Relaxed surfaces of BaMgO2 (P3121)

Miller indices refer to the conventional cell with roughly a = 5.8 Å, c = 6.8 Å. A slab's termination, or an adsorbate's site, needn't be the most stable one. Unless it was free, the lattice is the bulk crystal's, which may come from another functional.

A (10-10) slab (12 Ba, 12 Mg and 24 O atoms), relaxed in r2SCAN:
48
Lattice="6.7431 0 0 0 11.7871 0 0 0 26.0079" pbc="T T F"
Ba 1.222 10.361 7.967
Mg 4.162 10.052 8.543
O 3.434 0.032 8.585
O 2.852 8.675 8.739
O 5.865 9.598 9.089
Ba 5.613 1.394 9.641
O 5.253 3.845 9.595
Ba 5.701 6.88 9.761
Mg 2.378 1.04 10.048
Mg 2.208 7.352 10.095
O 1.282 5.662 10.164
O 1.212 11.336 10.266
O 1.1 2.48 10.717
Mg 0.084 4.185 10.676
Mg 6.663 10.05 10.841
Ba 3.345 4.075 11.166
O 0.871 8.414 11.162
O 3.721 7.247 11.428
O 3.693 1.372 11.459
Ba 3.125 9.832 11.571
O 5.858 5.109 12.232
O 5.78 11.044 12.231
Mg 4.495 0.536 13.004
Ba 1.124 1.082 13.004
Mg 4.495 6.337 13.004
Ba 1.124 6.588 13.004
O 3.133 5.109 13.776
O 3.211 11.044 13.777
Ba 5.866 9.832 14.437
O 5.298 1.372 14.549
O 5.27 7.247 14.58
Ba 5.646 4.075 14.842
O 1.377 8.414 14.846
Mg 2.328 10.05 15.167
O 1.148 2.48 15.291
Mg 2.163 4.185 15.332
O 1.035 11.336 15.742
O 0.966 5.662 15.844
Mg 0.04 7.352 15.913
Mg 6.612 1.04 15.96
Ba 3.29 6.88 16.247
Ba 3.377 1.394 16.367
O 3.738 3.845 16.413
O 3.126 9.598 16.919
O 6.139 8.675 17.269
O 5.557 0.032 17.423
Mg 4.829 10.052 17.465
Ba 1.025 10.361 18.04

A (01-12) slab (12 Ba, 12 Mg and 24 O atoms), relaxed in r2SCAN:
48
Lattice="5.8936 0 0 0 12.234 0 0 0 26.8027" pbc="T T F"
O 3.277 2.547 8.254
O 0.771 10.797 8.541
Ba 1.942 4.473 8.824
Ba 1.949 0.691 9.113
Mg 4.951 10.421 9.121
Ba 2.006 8.865 9.285
O 4.398 5.123 9.351
O 4.645 8.542 9.364
Mg 4.562 3.151 9.529
Mg 5.227 6.767 9.496
O 0.472 2.745 10.205
O 3.709 11.192 10.341
O 0.942 6.616 10.542
O 3.506 2.968 11.274
Mg 1.703 2.484 11.748
O 1.688 9.26 11.855
Mg 2.488 11.038 11.909
O 1.631 0.525 12.071
Ba 4.867 0.888 12.051
Ba 5.039 4.851 12.055
Ba 4.928 8.977 12.109
Mg 1.753 7.304 12.195
O 3.466 6.904 13.048
O 0.808 3.167 13.356
O 3.755 10.848 13.447
O 0.519 7.111 13.754
Mg 4.7 6.711 14.608
O 4.578 1.256 14.731
Ba 1.981 5.038 14.693
Ba 2.092 9.164 14.748
Ba 1.92 0.893 14.751
Mg 5.435 2.977 14.894
O 4.635 4.755 14.947
Mg 4.649 11.531 15.054
O 0.56 11.047 15.529
O 3.889 7.399 16.261
O 0.762 2.823 16.461
O 3.419 11.27 16.598
Mg 2.28 7.248 17.307
Mg 1.615 10.864 17.274
O 1.698 5.473 17.439
Ba 4.953 5.15 17.517
O 1.451 8.892 17.452
Ba 4.896 1.09 17.69
Mg 2.005 3.594 17.681
Ba 4.889 9.542 17.979
O 3.718 3.218 18.262
O 0.331 11.468 18.549

A (11-22) slab (15 Ba, 15 Mg and 30 O atoms), relaxed in r2SCAN with the first 23 atoms held:
60
Lattice="8.9556 0 0 0 10.2079 0 0 0 26.7735" pbc="T T F"
Mg 7.06 5.104 11.328
O 5.183 5.763 11.348
Mg 3.962 7.273 11.457
Ba 8.286 1.765 11.633
O 1.756 2.922 11.854
O 2.172 7.286 12.217
Mg 0.331 8.039 12.196
O 5.052 8.686 12.338
Ba 4.655 3.339 12.372
O 7.292 4.445 13.19
Ba 0.951 5.104 13.195
Mg 5.121 0 13.546
O 6.328 1.522 13.453
O 3.244 0.659 13.566
Mg 2.023 2.169 13.676
Ba 6.347 6.869 13.851
O 8.772 8.026 14.072
O 0.233 2.182 14.436
Mg 7.347 2.935 14.415
O 3.113 3.582 14.556
Ba 2.715 8.443 14.591
Ba 7.967 0 15.413
O 5.353 9.549 15.409
Ba 8.853 3.398 8.024
O 8.527 8.485 8.358
O 1.921 4.521 8.849
Ba 4.406 5.285 8.951
O 1.013 1.615 9.134
Mg 8.851 10.2 9.146
Ba 1.167 7.022 9.382
O 7.036 0.731 9.476
Mg 5.905 2.195 9.469
O 3.801 7.671 9.549
O 6.975 3.784 9.808
Ba 6.521 8.406 9.94
O 4.121 2.475 9.957
Mg 2.231 2.928 9.954
Ba 2.897 10.178 10.907
O 0.411 9.623 11.049
O 8.242 6.638 11.256
O 4.341 6.621 15.567
Mg 3.156 5.128 15.763
O 1.294 5.799 15.808
Mg 0.045 7.294 15.938
Ba 4.417 1.743 15.954
O 6.832 2.968 16.299
O 7.173 7.142 16.48
Mg 5.409 8.007 16.639
Ba 0.782 3.322 16.737
O 1.182 8.759 16.837
O 3.248 4.487 17.678
Mg 1.23 0.2 17.818
O 8.53 1.107 17.826
O 2.566 1.553 17.827
Ba 5.895 5.293 17.81
Mg 6.929 2.051 18.032
Ba 2.466 6.925 18.309
O 4.664 7.49 18.349
Mg 3.637 2.886 18.676
O 5.478 2.78 18.936

A (10-12) slab (24 Ba, 24 Mg and 48 O atoms), relaxed in r2SCAN:
96
Lattice="11.7871 0 0 0 12.234 0 0 0 27.0527" pbc="T T F"
Mg 1.625 3.03 8.388
Ba 10.746 8.568 8.386
O 11.573 3.596 8.552
O 3.322 3.896 8.679
Mg 10.815 5.323 8.738
Mg 4.37 5.514 8.854
Ba 2.264 11.222 8.924
Ba 7.688 11.368 8.855
O 9.265 6.489 9.127
O 1.781 1.386 9.337
O 0.276 6.571 9.346
O 10.203 10.948 9.259
O 4.616 11.514 9.314
O 7.926 1.601 9.489
O 6.162 5.74 9.467
Ba 4.774 1.796 9.72
Ba 10.62 1.448 9.787
O 3.383 6.838 9.755
Mg 7.476 7.222 9.803
O 6.908 9.116 9.93
O 0.88 9.321 9.942
Mg 1.697 7.577 10.142
Ba 7.876 4.212 10.466
Mg 5.477 10.363 10.631
Mg 11.339 10.527 10.804
Ba 1.882 4.625 10.938
Mg 7.632 1.211 11.382
Mg 1.678 1.33 11.356
O 6.793 11.701 11.445
O 0.762 11.859 11.557
Ba 10.635 7.024 11.671
Ba 4.965 7.065 11.683
O 7.654 6.92 11.816
O 3.446 1.851 11.983
O 6.36 2.642 12.014
O 0.5 2.722 12.108
O 1.472 7.064 12.126
O 9.345 1.641 12.202
O 4.612 9.677 12.243
O 10.569 9.624 12.34
Ba 7.868 9.542 12.52
O 9.619 4.77 12.631
Ba 1.901 9.652 12.731
Mg 10.54 3.084 12.843
Mg 4.635 3.21 12.785
O 3.685 4.94 12.811
Ba 4.985 0.084 13.358
Mg 8.351 6.059 13.408
Mg 2.458 6.33 13.645
Ba 10.878 0.071 13.695
O 9.579 7.449 14.242
Mg 4.646 9.305 14.21
Ba 7.794 2.737 14.322
Mg 10.528 9.179 14.268
O 3.725 7.619 14.421
Ba 1.975 2.847 14.533
O 4.675 2.765 14.713
O 10.506 2.712 14.81
O 7.366 5.325 14.927
O 6.394 9.667 14.945
O 3.452 10.748 14.851
O 0.467 9.746 15.038
O 9.339 10.538 15.07
O 1.761 5.469 15.237
Ba 10.859 5.324 15.37
Ba 4.742 5.365 15.381
O 6.656 0.529 15.496
O 0.9 0.688 15.608
Mg 7.572 11.059 15.697
Mg 1.739 11.177 15.671
Ba 7.776 7.764 16.115
Mg 5.445 1.862 16.249
Mg 11.371 2.026 16.422
Ba 1.982 8.176 16.587
Mg 7.59 4.812 16.91
O 6.773 3.068 17.111
O 1.014 3.273 17.123
Mg 1.582 5.166 17.25
O 9.277 5.551 17.298
Ba 10.668 10.593 17.333
Ba 4.727 10.94 17.265
O 0.269 6.649 17.586
O 2.033 10.788 17.564
O 10.51 0.875 17.739
O 6.17 5.818 17.707
O 7.674 11.003 17.716
O 4.31 1.44 17.794
O 3.372 5.9 17.925
Ba 8.158 1.167 18.129
Ba 1.795 1.021 18.198
Mg 10.264 6.875 18.198
Mg 4.922 7.066 18.314
O 9.216 8.493 18.374
O 5.679 8.792 18.5
Ba 4.853 3.821 18.666
Mg 7.519 9.359 18.665

A (11-22) slab (30 Ba, 30 Mg and 60 O atoms), relaxed in r2SCAN with the first 42 atoms held:
120
Lattice="10.2079 0 0 0 17.9113 0 0 0 26.9286" pbc="T T F"
Mg 7.273 4.993 11.457
Mg 7.273 13.949 11.457
Ba 1.765 0.669 11.633
Ba 1.765 9.625 11.633
O 2.922 7.2 11.854
O 2.922 16.155 11.854
O 7.286 6.784 12.217
Mg 8.039 8.625 12.196
O 7.286 15.739 12.217
Mg 8.039 17.581 12.196
O 8.686 3.904 12.338
O 8.686 12.859 12.338
Ba 3.339 4.301 12.372
Ba 3.339 13.257 12.372
O 4.445 1.664 13.19
Ba 5.104 8.005 13.195
O 4.445 10.619 13.19
Ba 5.104 16.961 13.195
O 1.522 2.627 13.453
Mg 0 3.835 13.546
O 1.522 11.583 13.453
Mg 0 12.79 13.546
O 0.659 5.711 13.566
O 0.659 14.667 13.566
Mg 2.169 6.933 13.676
Mg 2.169 15.888 13.676
Ba 6.869 2.609 13.851
Ba 6.869 11.564 13.851
O 8.026 0.183 14.072
O 8.026 9.139 14.072
Mg 2.935 1.609 14.415
O 2.182 8.723 14.436
Mg 2.935 10.564 14.415
O 2.182 17.679 14.436
O 3.582 5.843 14.556
Ba 8.443 6.24 14.591
O 3.582 14.799 14.556
Ba 8.443 15.196 14.591
Ba 0 0.989 15.413
O 9.549 3.603 15.409
Ba 0 9.944 15.413
O 9.549 12.559 15.409
Ba 3.38 0.073 8.022
O 8.456 0.404 8.37
Ba 5.305 4.364 8.917
O 4.503 15.941 8.87
Ba 5.186 13.463 8.993
Mg 10.187 0.096 9.136
O 1.592 16.886 9.129
O 4.795 6.637 9.172
Mg 0.297 9.046 9.179
O 0.5 10.932 9.196
O 1.427 7.611 9.251
O 0.728 1.901 9.436
Mg 2.043 12 9.416
Ba 7.012 16.707 9.385
Mg 2.197 3.028 9.471
Ba 6.885 7.662 9.456
O 7.701 5.205 9.559
O 7.658 14.018 9.553
O 3.78 1.927 9.803
Ba 8.436 2.425 9.941
Mg 3.014 6.735 9.894
O 2.295 13.812 9.929
O 2.442 4.797 9.994
Mg 2.889 15.663 9.956
O 3.517 11.108 10.204
Ba 8.418 11.44 10.207
Ba 0.071 6.034 10.787
O 9.398 8.759 10.769
Ba 10.199 15.042 10.897
O 9.619 17.519 11.05
O 6.622 9.68 11.213
O 6.66 0.711 11.253
Mg 5.133 1.879 11.289
Mg 5.073 10.859 11.323
O 5.748 3.753 11.384
O 5.74 12.745 11.366
O 6.638 13.555 15.521
O 6.617 4.609 15.718
Mg 5.134 14.733 15.735
Mg 5.076 5.785 15.806
O 5.814 7.62 15.82
O 5.881 16.573 15.776
Mg 7.28 8.894 15.96
Ba 1.758 13.563 15.971
Mg 7.349 17.814 15.956
Ba 1.709 4.425 16.091
O 2.883 2.095 16.275
O 2.955 11.091 16.3
O 7.131 10.73 16.461
Mg 8.009 3.559 16.584
Mg 7.996 12.494 16.635
Ba 3.31 8.207 16.741
O 7.454 1.673 16.752
O 8.712 7.73 16.879
O 8.763 16.732 16.918
Ba 3.511 17.19 16.853
O 4.51 14.593 17.642
Ba 5.016 2.83 17.79
O 4.517 5.728 17.765
O 1.583 6.54 17.83
Mg 0.172 7.793 17.835
O 1.018 9.473 17.812
Ba 5.26 12.004 17.805
Mg 0.234 16.75 17.846
O 1.594 15.452 17.865
Mg 2.009 11.042 18.02
O 0.603 0.721 18.094
Ba 6.987 6.261 18.228
Mg 2.281 1.761 18.269
O 7.453 13.226 18.342
Ba 6.871 15.424 18.337
O 7.942 4.004 18.475
O 3.973 0.831 18.669
O 2.432 3.613 18.716
Mg 2.849 5.41 18.679
Mg 2.909 14.337 18.686
O 2.736 12.494 18.923
Ba 8.694 1.766 18.995

A (02-21) slab (30 Ba, 30 Mg and 60 O atoms), relaxed in r2SCAN:
120
Lattice="5.8936 0 0 0 28.8394 0 0 0 27.7339" pbc="T T F"
Ba 2.541 0.534 8.709
Mg 4.592 9.154 8.669
Mg 1.809 23.432 8.685
O 0.466 8.578 8.754
O 3.649 3.007 8.88
Ba 1.698 10.949 8.949
Ba 5.213 15.584 8.971
Ba 1.789 19.828 9.024
O 3.586 23.008 8.963
Ba 4.882 25.121 9.021
Mg 1.843 3.557 9.082
Ba 4.723 5.737 9.06
O 3.883 27.546 9.088
O 1.485 5.389 9.183
O 0.646 13.336 9.211
O 4.265 19.824 9.247
O 1.506 25.247 9.184
O 4.242 10.909 9.29
O 0.814 17.403 9.252
O 3.473 7.883 9.54
O 0.633 22.247 9.571
Mg 1.609 7.329 9.709
Mg 4.658 21.638 9.814
Mg 5.236 12.305 10.248
Mg 2.481 26.581 10.175
O 0.838 2.418 10.371
Mg 4.743 2.847 10.52
O 3.546 16.366 10.936
Mg 1.791 17.15 10.86
O 1.678 28.191 10.941
Ba 4.9 18.684 11.267
O 0.702 11.206 11.351
O 3.74 25.664 11.419
O 4.636 4.648 11.454
O 4.487 13.539 11.506
Ba 1.872 13.929 11.466
Ba 4.965 28.253 11.472
O 0.813 7.054 11.556
Ba 4.944 9.128 11.59
Ba 2.18 23.378 11.592
O 3.647 1.708 11.695
O 1.857 18.946 11.731
Mg 1.775 1.132 11.808
Ba 2.049 4.621 11.783
O 3.993 21.441 11.779
O 0.55 16.108 12.081
Mg 4.628 15.375 12.202
Mg 5.391 6.021 12.66
Mg 2.668 20.35 12.818
Mg 1.601 10.989 13.061
Mg 4.714 25.346 13.086
O 0.597 24.647 13.423
O 0.76 0.805 13.47
O 3.311 10.18 13.504
O 4.506 7.371 13.745
Ba 2.043 26.939 13.679
Ba 4.944 2.808 13.799
O 0.715 4.966 13.831
Ba 4.788 12.378 13.782
O 3.662 15.169 13.902
Ba 1.998 17.327 13.935
O 1.762 21.775 13.853
O 4.709 27.199 13.881
Ba 1.842 7.757 13.951
O 1.559 12.764 13.989
Ba 4.99 22.036 14.055
O 0.364 9.955 14.23
O 3.707 19.33 14.264
O 3.544 24.328 14.311
Mg 1.767 23.628 14.648
Mg 4.548 9.147 14.673
Mg 5.615 28.625 14.915
Mg 2.445 14.114 15.074
Mg 1.682 4.76 15.532
O 3.497 4.027 15.653
Mg 4.722 19.003 15.925
O 4.803 1.19 16.003
Ba 4.995 15.514 15.951
O 0.701 18.427 16.039
O 1.046 27.533 15.955
Ba 1.997 11.007 16.143
Ba 5.127 25.596 16.142
O 1.54 6.596 16.228
O 3.76 13.081 16.178
Ba 4.819 6.207 16.268
O 1.689 15.487 16.279
Ba 2.018 20.721 16.262
O 0.793 23.31 16.315
O 3.649 8.929 16.382
Ba 1.954 1.451 16.467
O 0.599 3.769 16.797
O 4.624 20.783 16.793
Mg 4.738 2.985 16.874
Mg 1.797 17.288 17.214
O 3.785 17.717 17.362
Mg 2.289 7.83 17.486
Mg 5.428 22.394 17.558
Mg 1.712 27.336 17.92
Mg 4.556 12.806 18.025
O 0.526 12.252 18.194
O 3.58 26.728 18.163
O 1.295 9.226 18.444
O 1.318 0.311 18.487
O 3.761 2.732 18.482
O 3.593 6.799 18.523
O 4.453 23.728 18.549
O 4.432 14.746 18.551
O 0.936 21.428 18.646
Ba 4.735 0.308 18.709
Ba 1.776 14.398 18.674
Mg 4.789 16.578 18.652
Ba 1.935 23.854 18.713
Ba 2.266 4.551 18.763
Ba 4.645 9.186 18.785
O 0.639 25.966 18.771
O 0.703 17.128 18.854
O 3.413 11.557 18.98
Ba 5.487 19.601 19.025
Mg 4.756 25.542 19.049
Mg 1.645 10.981 19.065

A (01-11) slab (18 Ba, 18 Mg and 36 O atoms), relaxed in r2SCAN with the first 26 atoms held:
72
Lattice="8.9556 0 0 3.8785 11.1308 0 0 0 28.0089" pbc="T T F"
Ba 5.993 5.115 11.97
Ba 7.933 10.681 11.97
O 3.568 4.142 12.634
O 5.507 9.707 12.634
Mg 7.219 1.931 13.021
Mg 9.159 7.497 13.021
O 9.096 1.335 13.302
Ba 9.625 3.966 13.276
O 11.035 6.9 13.302
Ba 11.564 9.532 13.276
O 6.012 0.498 13.542
O 7.951 6.063 13.542
Mg 3.301 5.559 14.004
Mg 5.24 11.124 14.004
O 6.988 3.279 14.466
O 8.927 8.844 14.466
O 3.152 0.285 14.707
Ba 4.373 2.676 14.733
O 5.091 5.851 14.707
Ba 6.313 8.241 14.733
Mg 6.933 5.152 14.988
Mg 8.872 10.717 14.988
O 2.211 4.615 15.375
O 4.151 10.18 15.375
Ba 7.933 1.319 16.039
Ba 9.872 6.884 16.039
Ba 3.76 9.044 8.063
O 10.586 8.058 8.642
O 8.277 2.278 8.742
Ba 7.998 7.868 9.011
Mg 3.348 0.153 9.134
Mg 5.441 5.687 9.111
Ba 5.93 2.168 9.223
O 7.305 5.462 9.331
O 5.949 9.924 9.274
O 9.026 10.743 9.292
O 4.344 4.313 9.676
Mg 8.441 3.917 9.796
O 4.859 7.357 9.808
Mg 10.302 9.471 9.989
O 3.125 1.503 10.433
Ba 0.479 1.129 10.589
Ba 2.369 6.411 10.578
O 12.122 9.785 10.56
O 10.163 4.104 10.695
Mg 3.068 3.399 10.835
Mg 5.006 9.077 10.822
O 9.203 8.431 11.293
O 7.267 2.986 11.36
O 5.591 0.389 16.691
O 7.495 5.966 16.674
Mg 2.152 3.728 17.189
Mg 4.149 9.368 17.177
O 4.057 3.138 17.32
Ba 2.709 0.331 17.413
Ba 4.62 5.67 17.425
O 6.03 8.784 17.426
O 0.88 2.331 17.627
Mg 7.306 7.44 18.005
Mg 5.226 1.884 18.239
O 3.245 7.887 18.172
O 10.618 5.193 18.374
O 9.097 7.864 18.578
O 3.969 10.647 18.692
O 7.094 2.17 18.79
Ba 8.103 4.569 18.824
Mg 8.808 1.367 18.889
Mg 10.716 6.96 18.892
Ba 10.011 10.238 18.926
O 4.277 0.528 19.296
O 6.233 6.499 19.347
Ba 5.161 8.591 19.922

A (01-11) slab (18 Ba, 18 Mg and 36 O atoms), relaxed in r2SCAN:
72
Lattice="5.8936 0 0 0 16.9139 0 0 0 28.0089" pbc="T T F"
Ba 2.128 0.611 8.044
O 3.69 15.816 8.629
O 1.051 7.126 8.736
Ba 1.914 4.996 9.073
Ba 4.769 13.31 9.12
Mg 4.761 3.173 9.166
Mg 1.716 11.724 9.18
O 1.407 13.588 9.154
O 0.524 2.317 9.263
O 4.499 5.007 9.435
O 3.434 11.171 9.596
Mg 5.394 6.72 9.826
O 3.358 2.129 9.888
Mg 2.395 15.039 9.926
O 0.498 10.974 10.41
Ba 1.93 8.628 10.483
O 1.572 16.699 10.53
Ba 4.847 0.057 10.639
O 4.579 8.23 10.715
Mg 1.646 1.772 10.808
Mg 4.652 10.214 10.787
O 0.803 5.856 11.321
O 3.702 14.407 11.291
Ba 5.032 4.13 12.079
Ba 2.084 12.34 12.095
O 0.86 2.009 12.581
O 3.827 10.442 12.621
Mg 1.726 6.19 12.986
Mg 4.65 14.607 12.982
Ba 4.919 7.865 13.23
O 1.695 8.133 13.335
Ba 1.947 16.222 13.262
O 4.63 16.6 13.297
O 3.438 5.494 13.594
O 0.502 14.035 13.607
Mg 5.496 1.288 14.004
Mg 2.565 9.745 14.004
O 0.502 5.455 14.402
O 3.438 13.996 14.415
O 4.63 2.89 14.712
Ba 1.947 3.269 14.746
O 1.695 11.357 14.674
Ba 4.919 11.625 14.778
Mg 4.65 4.883 15.026
Mg 1.726 13.301 15.023
O 0.86 0.567 15.428
O 3.827 9.048 15.388
Ba 2.084 7.15 15.914
Ba 5.032 15.36 15.93
O 3.702 5.083 16.718
O 0.803 13.634 16.688
Mg 1.646 0.805 17.2
Mg 4.652 9.276 17.222
O 4.579 11.26 17.294
Ba 4.847 2.519 17.37
O 1.572 2.791 17.479
Ba 1.93 10.863 17.526
O 0.498 8.516 17.599
O 3.358 0.447 18.121
Mg 2.395 4.451 18.082
Mg 5.394 12.77 18.183
O 3.434 8.319 18.413
O 4.499 14.483 18.574
O 0.524 0.26 18.746
Mg 1.716 7.767 18.829
Mg 4.761 16.318 18.843
O 1.407 5.902 18.855
Ba 4.769 6.18 18.888
Ba 1.914 14.494 18.936
O 1.051 12.365 19.272
O 3.69 3.674 19.38
Ba 2.128 1.965 19.965

A (0001) slab (12 Ba, 12 Mg and 24 O atoms), relaxed in r2SCAN with the first 22 atoms held:
48
Lattice="5.8936 0 0 0 10.2079 0 0 0 29.2862" pbc="T T F"
O 0.808 4.445 12.119
O 3.755 9.549 12.119
Ba 4.875 1.765 12.395
Ba 1.928 6.869 12.395
O 1.64 1.522 12.672
O 4.587 6.626 12.672
Mg 2.505 0 13.519
Mg 5.452 5.104 13.519
O 4.587 3.582 14.367
O 1.64 8.686 14.367
Ba 1.928 3.339 14.643
Ba 4.875 8.443 14.643
O 3.755 0.659 14.919
O 0.808 5.763 14.919
Mg 4.641 2.169 15.767
Mg 1.694 7.273 15.767
O 0.498 2.182 16.615
O 3.445 7.286 16.615
Ba 2.038 0 16.891
Ba 4.985 5.104 16.891
O 3.445 2.922 17.167
O 0.498 8.026 17.167
Ba 4.643 8.044 7.791
O 0.314 6.161 8.172
O 3.992 0.045 8.564
Mg 4.592 1.699 9.21
Mg 1.556 6.971 9.277
O 3.37 7.153 9.825
O 0.343 2.183 9.992
Ba 4.97 4.89 10.081
Ba 1.958 0.062 10.153
O 3.422 2.764 10.347
O 0.497 8.079 10.427
Mg 1.679 2.938 11.2
Mg 4.61 8.04 11.223
Mg 1.735 2.905 18.083
Mg 4.662 7.993 18.11
O 3.733 9.573 18.774
Ba 4.901 1.582 19.112
O 4.53 6.339 19.176
Ba 1.848 6.831 19.171
O 0.847 4.219 19.277
O 1.839 1.487 19.532
Mg 5.076 4.827 20.099
Mg 2.335 9.895 20.062
O 1.322 8.521 20.693
O 4.258 3.364 20.964
Ba 1.926 3.129 21.372

A (0001) slab (12 Ba, 12 Mg and 24 O atoms), relaxed in r2SCAN with the first 18 atoms held:
48
Lattice="5.8936 0 0 0 10.2079 0 0 0 29.2862" pbc="T T F"
Mg 1.694 2.935 12.395
Mg 4.641 8.039 12.395
O 0.808 4.445 13.243
O 3.755 9.549 13.243
Ba 4.875 1.765 13.519
Ba 1.928 6.869 13.519
O 1.64 1.522 13.795
O 4.587 6.626 13.795
Mg 2.505 0 14.643
Mg 5.452 5.104 14.643
O 4.587 3.582 15.491
O 1.64 8.686 15.491
Ba 1.928 3.339 15.767
Ba 4.875 8.443 15.767
O 3.755 0.659 16.043
O 0.808 5.763 16.043
Mg 4.641 2.169 16.891
Mg 1.694 7.273 16.891
Mg 2.561 10.195 8.269
O 1.603 8.725 8.709
O 4.168 3.695 8.947
Ba 1.687 3.756 8.91
Ba 5.025 8.066 9.054
O 4.035 0.416 9.239
O 0.793 5.864 9.565
Mg 4.592 2.142 10.025
Mg 1.771 7.355 10.187
O 0.51 2.278 10.878
O 3.504 7.344 10.97
Ba 4.87 4.977 11.184
Ba 2.046 0.091 11.395
O 0.505 8.166 11.524
O 3.442 2.661 11.605
O 0.495 2.443 17.682
O 3.452 7.146 17.762
Ba 4.993 5.013 17.891
Ba 1.923 0.127 18.103
O 0.557 7.968 18.316
O 3.457 2.826 18.408
Mg 4.717 7.956 19.1
Mg 1.645 2.962 19.261
O 3.739 9.448 19.721
O 1.089 4.688 20.047
Ba 2.079 7.246 20.232
O 1.221 1.409 20.339
Ba 4.634 1.348 20.377
O 4.549 6.587 20.577
Mg 5.507 5.117 21.017

A (10-12) slab (36 Ba, 36 Mg and 72 O atoms), relaxed in r2SCAN with the first 52 atoms held:
144
Lattice="11.7871 0 0 0 12.234 0 0 0 32.6791" pbc="T T F"
Ba 4.985 0.077 13.526
Ba 10.878 0.077 13.526
Mg 2.505 6.194 13.526
Mg 8.399 6.194 13.526
Mg 4.641 9.243 14.206
Mg 10.535 9.243 14.206
O 3.755 7.516 14.331
O 9.649 7.516 14.331
Ba 1.928 2.789 14.429
Ba 7.821 2.789 14.429
O 4.587 2.739 14.793
O 10.481 2.739 14.793
O 0.498 9.721 14.907
O 6.392 9.721 14.907
O 3.445 10.643 14.959
O 9.339 10.643 14.959
O 1.64 5.391 15.073
O 7.534 5.391 15.073
Ba 4.875 5.341 15.437
Ba 10.768 5.341 15.437
O 0.808 0.614 15.535
O 6.702 0.614 15.535
Mg 1.694 11.121 15.66
Mg 7.588 11.121 15.66
Mg 5.452 1.936 16.34
Mg 11.345 1.936 16.34
Ba 2.038 8.053 16.34
Ba 7.931 8.053 16.34
Mg 1.694 4.985 17.019
Mg 7.588 4.985 17.019
O 0.808 3.258 17.144
O 6.702 3.258 17.144
Ba 4.875 10.764 17.242
Ba 10.768 10.764 17.242
O 1.64 10.714 17.606
O 7.534 10.714 17.606
O 3.445 5.462 17.72
O 9.339 5.462 17.72
O 0.498 6.385 17.772
O 6.392 6.385 17.772
O 4.587 1.133 17.886
O 10.481 1.133 17.886
Ba 1.928 1.083 18.25
Ba 7.821 1.083 18.25
O 3.755 8.589 18.348
O 9.649 8.589 18.348
Mg 4.641 6.862 18.473
Mg 10.535 6.862 18.473
Ba 4.985 3.794 19.153
Ba 10.878 3.794 19.153
Mg 2.505 9.911 19.153
Mg 8.399 9.911 19.153
Mg 1.657 3.009 8.341
Ba 10.726 8.544 8.359
O 11.602 3.586 8.535
O 3.354 3.878 8.647
Mg 10.805 5.301 8.733
Mg 4.415 5.491 8.834
Ba 2.295 11.217 8.893
Ba 7.652 11.364 8.876
O 9.27 6.476 9.169
O 10.188 10.949 9.205
O 1.826 1.383 9.311
O 0.277 6.552 9.303
O 4.649 11.509 9.308
O 7.869 1.594 9.521
O 6.185 5.736 9.507
Ba 10.586 1.456 9.747
O 3.4 6.824 9.684
Ba 4.802 1.778 9.765
Mg 7.49 7.225 9.851
O 0.885 9.304 9.873
O 6.891 9.114 9.979
Mg 1.713 7.56 10.066
Ba 7.869 4.238 10.604
Mg 5.466 10.386 10.681
Mg 11.342 10.51 10.725
Ba 1.885 4.608 10.85
Mg 1.687 1.311 11.314
Mg 7.612 1.222 11.43
O 6.764 11.717 11.511
O 0.764 11.843 11.47
Ba 10.677 7.02 11.678
Ba 4.955 7.062 11.654
O 7.661 6.925 11.878
O 3.432 1.777 12.046
O 1.528 7.029 12.044
O 6.363 2.641 12.105
O 0.494 2.699 12.081
O 9.349 1.721 12.152
O 10.56 9.623 12.265
O 4.573 9.677 12.259
Ba 7.854 9.556 12.542
O 3.709 4.861 12.734
O 9.661 4.853 12.732
Ba 1.911 9.624 12.661
Mg 10.541 3.133 12.838
Mg 4.624 3.15 12.832
Mg 4.624 0.721 19.847
Mg 10.541 0.738 19.841
O 3.709 11.244 19.945
O 9.661 11.252 19.947
Ba 1.911 6.482 20.018
Ba 7.854 6.549 20.137
O 4.573 6.429 20.42
O 10.56 6.482 20.414
O 9.349 2.151 20.527
O 0.494 1.173 20.598
O 6.363 1.231 20.574
O 3.432 2.094 20.633
O 1.528 9.077 20.635
O 7.661 9.18 20.801
Ba 4.955 9.043 21.025
Ba 10.677 9.085 21.001
Mg 7.612 2.649 21.249
O 0.764 4.262 21.209
O 6.764 4.388 21.168
Mg 1.687 2.56 21.365
Ba 1.885 11.497 21.83
Mg 11.342 5.595 21.954
Mg 5.466 5.719 21.998
Ba 7.869 11.867 22.075
Mg 1.713 8.545 22.613
O 6.891 6.991 22.701
O 0.885 6.801 22.806
Mg 7.49 8.881 22.828
Ba 4.802 2.094 22.914
Ba 10.586 2.415 22.932
O 3.4 9.281 22.995
O 7.869 2.277 23.158
O 6.185 10.37 23.172
O 1.826 2.488 23.369
O 4.649 4.596 23.371
O 0.277 9.553 23.376
O 10.188 5.156 23.474
O 9.27 9.63 23.51
Ba 7.652 4.741 23.803
Ba 2.295 4.889 23.786
Mg 4.415 10.615 23.845
Mg 10.805 10.805 23.946
O 3.354 12.227 24.032
O 11.602 0.286 24.144
Mg 1.657 0.862 24.338
Ba 10.726 7.561 24.32
